Relaxed point defects in YSbSnO6 (Pna21)

Each is one defect in a periodic cell, named by the atoms that it adds and removes. Nearby atoms may have rearranged, and its site needn't be the most stable one. Unless it was free, the lattice is the bulk crystal's, which may come from another functional.

One interstitial H atom (HO48Sb8Sn8Y8, charge -1), loosely relaxed in r2SCAN:
73
Lattice="0 5.3117 -7.4943 0 -5.3117 -7.4943 -11.1602 0 0" pbc="T T T"
O -9.853 0.963 -13.156
Y -6.087 0.239 -13.111
O -1.57 0.413 -13.064
O -2.278 -2.005 -11.753
O -7.857 -0.662 -11.804
O -10.936 -1.279 -11.564
O -5.361 -1.388 -11.537
Sn -9.545 0.26 -11.274
Sn -3.976 2.374 -11.25
Sb -7.138 -2.397 -11.215
Sb -1.542 -0.26 -11.204
O -0.267 1.28 -10.922
O -5.888 1.381 -10.871
O -3.229 0.552 -10.682
O -8.838 2.117 -10.746
O -6.936 -1.67 -9.434
O -1.244 -0.956 -9.414
Y -10.67 2.87 -9.371
O -6.847 3.673 -9.386
Y -10.678 -2.431 -9.35
O -9.568 -0.405 -9.325
Y -5.124 -0.252 -9.343
O -3.973 3.083 -9.293
O -3.989 -2.213 -9.245
O -3.332 -4.602 -7.964
O -8.902 -3.334 -8.04
O -3.326 0.61 -7.972
O -8.902 2.032 -8.025
O -0.173 -4.102 -7.837
O -0.251 1.259 -7.807
O -5.807 1.401 -7.803
O -5.776 -3.889 -7.734
Sb -9.614 -5.08 -7.469
Sn -7.225 -2.394 -7.541
Sn -1.606 -0.333 -7.516
Sb -9.63 0.294 -7.454
Sn -7.18 2.925 -7.529
Sn -1.637 5.071 -7.533
Sb -4.032 2.372 -7.431
Sb -3.969 -2.783 -7.273
O -5.538 -1.299 -7.288
O -1.975 -2.326 -7.235
O -10.816 -1.27 -7.157
O -10.887 4.006 -7.171
O -5.293 3.928 -7.142
O -7.964 -0.537 -6.98
O -2.328 3.209 -6.993
O -7.895 4.761 -7.015
H -3.728 -1.504 -6.154
O -4.265 -3.806 -5.566
O -7.187 -3.063 -5.55
Y -0.445 -2.894 -5.641
Y -6.079 0.2 -5.635
O -1.607 0.393 -5.571
O -9.906 1.021 -5.646
O -4.306 1.679 -5.615
O -7.189 2.215 -5.575
Y -0.532 2.431 -5.622
O -2.251 -2.04 -4.288
O -7.842 -0.631 -4.269
O -5.352 -1.397 -4.057
O -10.932 -1.274 -4.065
Sn -9.561 0.269 -3.786
Sb -7.122 -2.371 -3.692
Sb -1.553 -0.292 -3.71
Sn -3.978 2.398 -3.717
O -0.304 1.265 -3.409
O -5.866 1.379 -3.389
O -8.858 2.108 -3.263
O -3.249 0.542 -3.227
O -1.295 -1.005 -1.902
O -9.548 -0.457 -1.841
Y -5.05 -0.169 -1.797
